Relaxed structures: Pnma ThSe2(001) on F-43m GaAs(111)B

3 cells of ThSe2(001) on 8 of GaAs(111)B, with [100] along [10-1]; the film is strained by +5.0% and +4.1% in the plane and −3.6% along its normal. The learned potential PET-MAD placed the film on the substrate, for up to three pairs of terminations. DFT then relaxed up to 6 Å on each side of the interface, with the rest of the substrate held and the rest of the film rigid, and the same atoms of each slab alone.

The interface (56 As, 56 Ga, 60 Se and 30 Th atoms), relaxed in r2SCAN+rVV10:
202
Lattice="7.9899 0 0 0 13.8389 0 0 0 56" pbc="T T F"
Ga 3.992 2.481 6.616
Ga 2.153 5.671 6.612
Ga 5.836 5.673 6.617
Ga 7.987 9.4 6.616
Ga 1.841 12.592 6.617
Ga 6.148 12.59 6.612
As 7.987 0.291 6.7
As 1.741 3.31 6.697
As 6.244 3.308 6.698
As 3.992 7.21 6.7
As 2.249 10.227 6.698
As 5.736 10.229 6.697
As 0 6.915 6.76
As 3.995 13.834 6.76
Ga 0.002 0.004 9.181
Ga 1.993 3.455 9.178
Ga 5.999 3.454 9.181
Ga 3.997 6.924 9.181
Ga 2.004 10.374 9.181
Ga 5.988 10.374 9.178
Ga 3.998 -0.001 9.256
Ga 0.003 6.918 9.256
As 1.993 1.155 10.046
As 6.001 1.155 10.046
As 0.002 4.604 10.046
As 3.996 4.611 10.036
As 2.006 8.074 10.046
As 5.988 8.075 10.046
As 0.001 11.53 10.036
As 3.997 11.524 10.046
Ga 1.998 1.153 12.482
Ga 5.992 1.153 12.482
Ga 0 4.613 12.482
Ga 3.995 4.613 12.482
Ga 1.998 8.073 12.482
Ga 5.992 8.073 12.482
Ga 0 11.532 12.482
Ga 3.995 11.532 12.482
As 0 2.307 13.298
As 3.995 2.307 13.298
As 1.998 5.766 13.298
As 5.992 5.766 13.298
As 0 9.226 13.298
As 3.995 9.226 13.298
As 1.998 12.686 13.298
As 5.992 12.686 13.298
Ga 0 2.307 15.744
Ga 3.995 2.307 15.744
Ga 1.998 5.766 15.744
Ga 5.992 5.766 15.744
Ga 0 9.226 15.744
Ga 3.995 9.226 15.744
Ga 1.998 12.686 15.744
Ga 5.992 12.686 15.744
As 0 0 16.56
As 3.995 0 16.56
As 1.998 3.46 16.56
As 5.992 3.46 16.56
As 0 6.919 16.56
As 3.995 6.919 16.56
As 1.998 10.379 16.56
As 5.992 10.379 16.56
Ga 0 0 19.006
Ga 3.995 0 19.006
Ga 1.998 3.46 19.006
Ga 5.992 3.46 19.006
Ga 0 6.919 19.006
Ga 3.995 6.919 19.006
Ga 1.998 10.379 19.006
Ga 5.992 10.379 19.006
As 1.998 1.153 19.822
As 5.992 1.153 19.822
As 0 4.613 19.822
As 3.995 4.613 19.822
As 1.998 8.073 19.822
As 5.992 8.073 19.822
As 0 11.532 19.822
As 3.995 11.532 19.822
Ga 1.998 1.153 22.268
Ga 5.992 1.153 22.268
Ga 0 4.613 22.268
Ga 3.995 4.613 22.268
Ga 1.998 8.073 22.268
Ga 5.992 8.073 22.268
Ga 0 11.532 22.268
Ga 3.995 11.532 22.268
As 0.002 9.207 23.03
As 4.025 2.298 23.059
As 7.974 2.3 23.112
As 1.99 5.785 23.127
As 5.991 5.769 23.074
As 3.981 9.222 23.128
As 2 12.716 23.089
As 5.99 12.666 23.06
Ga 7.979 9.125 25.449
Ga 4.191 2.152 25.49
Ga 6.1 5.77 25.509
Ga 5.943 12.608 25.49
Ga 2.039 12.799 25.544
Ga 7.844 2.234 25.585
Ga 1.812 5.828 25.608
Ga 3.992 9.284 25.616
As 2.041 3.367 25.951
As 3.974 6.88 26.252
As 1.913 10.465 26.253
As 6.057 10.266 26.413
As 5.984 3.531 26.533
As 7.87 13.778 26.484
As 4.09 13.796 26.569
As 7.898 6.948 26.664
Ga 0.435 11.399 28.013
Ga 2.506 3.295 28.2
Se 4.336 6.775 28.678
Se 4.285 11.231 29.08
Th 6.171 13.4 29.189
Th 6.361 9.195 29.325
Se 4.138 2.202 29.449
Th 6.198 4.473 29.48
Se 1.432 9.106 29.542
Se 1.424 13.557 29.613
Se 1.247 4.405 29.84
Se 7.013 1.973 30.829
Se 7.236 6.802 30.905
Se 7.272 11.359 31.082
Th 2.358 11.324 31.289
Th 2.206 6.97 31.353
Th 1.888 1.851 31.512
Se 4.489 4.822 31.802
Se 4.503 8.947 31.777
Se 4.493 13.531 31.822
Se 0.342 4.245 33.31
Se 0.466 8.921 33.3
Se 0.397 13.731 33.336
Th 6.14 2.055 33.697
Th 6.14 6.668 33.697
Th 6.14 11.28 33.697
Se 3.07 2.095 34.127
Se 3.07 6.708 34.127
Se 3.07 11.32 34.127
Se 5.241 4.373 35.314
Se 5.241 8.986 35.314
Se 5.241 13.598 35.314
Th 2.166 4.413 35.747
Th 2.166 9.026 35.747
Th 2.166 13.639 35.747
Se 7.912 2.074 36.138
Se 7.912 6.687 36.138
Se 7.912 11.3 36.138
Se 3.917 2.077 37.679
Se 3.917 6.69 37.679
Se 3.917 11.303 37.679
Th 6.17 4.407 38.07
Th 6.17 9.02 38.07
Th 6.17 13.633 38.07
Se 1.248 4.369 38.506
Se 1.248 8.982 38.506
Se 1.248 13.595 38.506
Se 7.066 2.092 39.691
Se 7.066 6.705 39.691
Se 7.066 11.318 39.691
Th 2.15 2.048 40.119
Th 2.15 6.661 40.119
Th 2.15 11.274 40.119
Se 4.395 4.388 40.513
Se 4.395 9.001 40.513
Se 4.395 13.614 40.513
Se 0.396 4.392 42.06
Se 0.396 9.005 42.06
Se 0.396 13.618 42.06
Th 6.14 2.055 42.451
Th 6.14 6.668 42.451
Th 6.14 11.28 42.451
Se 3.07 2.095 42.881
Se 3.07 6.708 42.881
Se 3.07 11.32 42.881
Se 5.241 4.373 44.069
Se 5.241 8.986 44.069
Se 5.241 13.598 44.069
Th 2.166 4.413 44.502
Th 2.166 9.026 44.502
Th 2.166 13.639 44.502
Se 7.953 2.082 44.889
Se 7.953 6.695 44.889
Se 7.953 11.308 44.889
Se 4.019 2.062 46.324
Se 4.019 6.675 46.324
Se 4.019 11.287 46.324
Th 6.181 4.375 47.025
Th 6.181 8.988 47.025
Th 6.181 13.601 47.025
Se 1.161 4.375 47.231
Se 1.161 8.988 47.231
Se 1.161 13.601 47.231
Th 2.341 2.069 48.539
Th 2.341 6.682 48.539
Th 2.341 11.295 48.539
Se 7.073 2.068 48.675
Se 7.073 6.681 48.675
Se 7.073 11.294 48.675
Se 3.961 4.37 49.411
Se 3.961 8.983 49.411
Se 3.961 13.596 49.411

The strained slab of Pnma ThSe2(001) alone (60 Se and 30 Th atoms), relaxed in r2SCAN+rVV10:
90
Lattice="7.9899 0 0 0 13.8389 0 0 0 34.56" pbc="T T F"
Se 4.533 2.358 6.848
Se 4.474 10.882 6.926
Se 4.669 6.625 7.226
Th 5.106 13.546 7.735
Se 2.087 13.553 7.826
Se 1.406 4.231 7.89
Se 1.4 9 7.883
Th 6.348 4.24 8.04
Th 6.349 8.997 8.05
Se 7.097 1.627 9.109
Se 7.109 11.612 9.107
Th 2.527 6.621 9.295
Se 7.481 6.617 9.408
Th 1.969 1.974 9.691
Th 1.995 11.263 9.665
Se 4.522 4.357 10.205
Se 4.528 8.884 10.216
Se 4.306 13.553 10.382
Se 0.369 9.192 11.549
Se 0.352 4.039 11.56
Se 0.488 13.542 11.572
Th 6.151 1.977 11.973
Th 6.151 6.59 11.973
Th 6.151 11.203 11.973
Se 3.08 2.017 12.403
Se 3.08 6.63 12.403
Se 3.08 11.243 12.403
Se 5.251 4.295 13.591
Se 5.251 8.908 13.591
Se 5.251 13.521 13.591
Th 2.176 4.335 14.024
Th 2.176 8.948 14.024
Th 2.176 13.561 14.024
Se 7.923 1.997 14.415
Se 7.923 6.609 14.415
Se 7.923 11.223 14.415
Se 3.927 1.999 15.956
Se 3.927 6.612 15.956
Se 3.927 11.225 15.956
Th 6.18 4.33 16.347
Th 6.18 8.943 16.347
Th 6.18 13.556 16.347
Se 1.259 4.291 16.783
Se 1.259 8.904 16.783
Se 1.259 13.517 16.783
Se 7.077 2.015 17.968
Se 7.077 6.628 17.968
Se 7.077 11.241 17.968
Th 2.161 1.97 18.396
Th 2.161 6.583 18.396
Th 2.161 11.197 18.396
Se 4.405 4.311 18.79
Se 4.405 8.924 18.79
Se 4.405 13.537 18.79
Se 0.407 4.315 20.337
Se 0.407 8.928 20.337
Se 0.407 13.541 20.337
Th 6.151 1.977 20.728
Th 6.151 6.59 20.728
Th 6.151 11.203 20.728
Se 3.08 2.017 21.158
Se 3.08 6.63 21.158
Se 3.08 11.243 21.158
Se 5.251 4.295 22.345
Se 5.251 8.908 22.345
Se 5.251 13.521 22.345
Th 2.176 4.335 22.778
Th 2.176 8.948 22.778
Th 2.176 13.561 22.778
Se 7.963 2.005 23.165
Se 7.963 6.618 23.165
Se 7.963 11.231 23.165
Se 4.029 1.984 24.6
Se 4.029 6.597 24.6
Se 4.029 11.21 24.6
Th 6.192 4.298 25.302
Th 6.192 8.911 25.302
Th 6.192 13.524 25.302
Se 1.172 4.298 25.508
Se 1.172 8.911 25.508
Se 1.172 13.524 25.508
Th 2.352 1.992 26.816
Th 2.352 6.605 26.816
Th 2.352 11.218 26.816
Se 7.084 1.991 26.951
Se 7.084 6.604 26.951
Se 7.084 11.216 26.951
Se 3.972 4.293 27.688
Se 3.972 8.906 27.688
Se 3.972 13.518 27.688

The interface (56 As, 56 Ga, 60 Se and 30 Th atoms), relaxed in r2SCAN+rVV10:
202
Lattice="7.9899 0 0 0 13.8389 0 0 0 60.48" pbc="T T F"
As 5.987 5.761 7.872
As 1.992 12.681 7.872
Ga 5.987 3.704 9.43
Ga 4.208 6.794 9.438
Ga 7.767 6.79 9.44
Ga 1.992 10.624 9.43
Ga 0.213 13.713 9.438
Ga 3.772 13.71 9.44
As 5.984 1.148 9.959
As 1.989 8.068 9.959
Ga 1.994 3.463 10.313
Ga 5.989 10.382 10.313
As 1.994 1.129 10.578
As 4.017 4.624 10.582
As 7.96 4.619 10.579
As 5.988 8.049 10.578
As 0.022 11.543 10.582
As 3.965 11.538 10.579
Ga 5.992 1.155 12.676
Ga 1.997 8.075 12.676
Ga 1.997 1.166 13
Ga 0.011 4.606 13
Ga 3.985 4.607 13.003
Ga 5.992 8.085 13
Ga 4.006 11.526 13
Ga 7.98 11.526 13.003
As 0 2.307 13.734
As 3.995 2.307 13.734
As 1.998 5.766 13.734
As 5.992 5.766 13.734
As 0 9.226 13.734
As 3.995 9.226 13.734
As 1.998 12.686 13.734
As 5.992 12.686 13.734
Ga 0 2.307 16.18
Ga 3.995 2.307 16.18
Ga 1.998 5.766 16.18
Ga 5.992 5.766 16.18
Ga 0 9.226 16.18
Ga 3.995 9.226 16.18
Ga 1.998 12.686 16.18
Ga 5.992 12.686 16.18
As 0 0 16.996
As 3.995 0 16.996
As 1.998 3.46 16.996
As 5.992 3.46 16.996
As 0 6.919 16.996
As 3.995 6.919 16.996
As 1.998 10.379 16.996
As 5.992 10.379 16.996
Ga 0 0 19.442
Ga 3.995 0 19.442
Ga 1.998 3.46 19.442
Ga 5.992 3.46 19.442
Ga 0 6.919 19.442
Ga 3.995 6.919 19.442
Ga 1.998 10.379 19.442
Ga 5.992 10.379 19.442
As 1.998 1.153 20.258
As 5.992 1.153 20.258
As 0 4.613 20.258
As 3.995 4.613 20.258
As 1.998 8.073 20.258
As 5.992 8.073 20.258
As 0 11.532 20.258
As 3.995 11.532 20.258
Ga 1.998 1.153 22.704
Ga 5.992 1.153 22.704
Ga 0 4.613 22.704
Ga 3.995 4.613 22.704
Ga 1.998 8.073 22.704
Ga 5.992 8.073 22.704
Ga 0 11.532 22.704
Ga 3.995 11.532 22.704
As 0 2.307 23.52
As 3.995 2.307 23.52
As 1.998 5.766 23.52
As 5.992 5.766 23.52
As 0 9.226 23.52
As 3.995 9.226 23.52
As 1.998 12.686 23.52
As 5.992 12.686 23.52
Ga 2.072 5.73 25.945
Ga 2.028 12.69 25.947
Ga 3.978 2.277 26.009
Ga 7.943 2.319 25.963
Ga 5.962 5.729 25.999
Ga 0.04 9.238 25.961
Ga 3.985 9.206 25.956
Ga 5.947 12.724 25.968
As 7.984 0.005 26.684
As 0.054 6.872 26.655
As 5.987 10.393 26.737
As 1.959 3.439 26.792
As 3.999 6.928 26.807
As 2.036 10.399 26.788
As 5.962 3.431 26.9
As 3.97 13.821 26.916
Ga 0.241 7.327 28.989
Ga 7.924 0.072 29.088
Ga 6.482 10.131 29.08
Ga 2.12 3.367 29.231
Ga 2.264 10.702 29.236
Ga 3.942 6.876 29.265
Ga 5.708 3.385 29.402
Ga 3.578 13.241 29.403
As 5.767 0.854 30
As 6.107 7.942 29.984
As 0.102 11.655 29.987
As 1.84 1.087 30.227
Se 7.896 4.495 30.266
As 3.853 4.676 30.34
As 2.115 8.284 30.251
Se 6.654 0.607 32.273
Th 0.885 2.829 32.636
Th 7.714 7.564 32.576
Se 6.491 10.11 32.578
Se 3.695 11.94 32.847
Se 4.722 7.048 32.915
Th 0.707 11.969 32.893
Se 3.834 2.658 33.007
Se 1.461 5.427 33.856
Se 1.595 9.428 34.036
Se 1.568 0.559 34.24
Th 4.495 0.247 34.549
Th 4.508 9.47 34.58
Th 4.249 4.897 34.753
Se 6.935 3.127 34.923
Se 6.945 12.258 35.208
Se 6.96 7.592 35.349
Se 2.679 2.99 36.548
Se 2.83 7.395 36.495
Se 2.756 12.072 36.495
Th 0.497 0.556 36.919
Th 0.497 5.169 36.919
Th 0.497 9.782 36.919
Se 5.416 0.596 37.349
Se 5.416 5.209 37.349
Se 5.416 9.822 37.349
Se 7.587 2.874 38.536
Se 7.587 7.487 38.536
Se 7.587 12.1 38.536
Th 4.512 2.914 38.969
Th 4.512 7.527 38.969
Th 4.512 12.14 38.969
Se 2.269 0.575 39.361
Se 2.269 5.188 39.361
Se 2.269 9.801 39.361
Se 6.263 0.578 40.901
Se 6.263 5.191 40.901
Se 6.263 9.804 40.901
Th 0.526 2.909 41.293
Th 0.526 7.522 41.293
Th 0.526 12.134 41.293
Se 3.595 2.87 41.729
Se 3.595 7.483 41.729
Se 3.595 12.096 41.729
Se 1.423 0.594 42.914
Se 1.423 5.207 42.914
Se 1.423 9.82 42.914
Th 4.497 0.549 43.342
Th 4.497 5.162 43.342
Th 4.497 9.775 43.342
Se 6.741 2.89 43.735
Se 6.741 7.503 43.735
Se 6.741 12.116 43.735
Se 2.743 2.893 45.283
Se 2.743 7.506 45.283
Se 2.743 12.119 45.283
Th 0.497 0.556 45.674
Th 0.497 5.169 45.674
Th 0.497 9.782 45.674
Se 5.416 0.596 46.104
Se 5.416 5.209 46.104
Se 5.416 9.822 46.104
Se 7.587 2.874 47.291
Se 7.587 7.487 47.291
Se 7.587 12.1 47.291
Th 4.512 2.914 47.724
Th 4.512 7.527 47.724
Th 4.512 12.14 47.724
Se 2.309 0.584 48.111
Se 2.309 5.197 48.111
Se 2.309 9.809 48.111
Se 6.365 0.563 49.546
Se 6.365 5.176 49.546
Se 6.365 9.789 49.546
Th 0.538 2.876 50.247
Th 0.538 7.489 50.247
Th 0.538 12.102 50.247
Se 3.507 2.876 50.453
Se 3.507 7.489 50.453
Se 3.507 12.102 50.453
Th 4.688 0.57 51.762
Th 4.688 5.183 51.762
Th 4.688 9.796 51.762
Se 1.43 0.569 51.897
Se 1.43 5.182 51.897
Se 1.43 9.795 51.897
Se 6.308 2.871 52.633
Se 6.308 7.484 52.633
Se 6.308 12.097 52.633
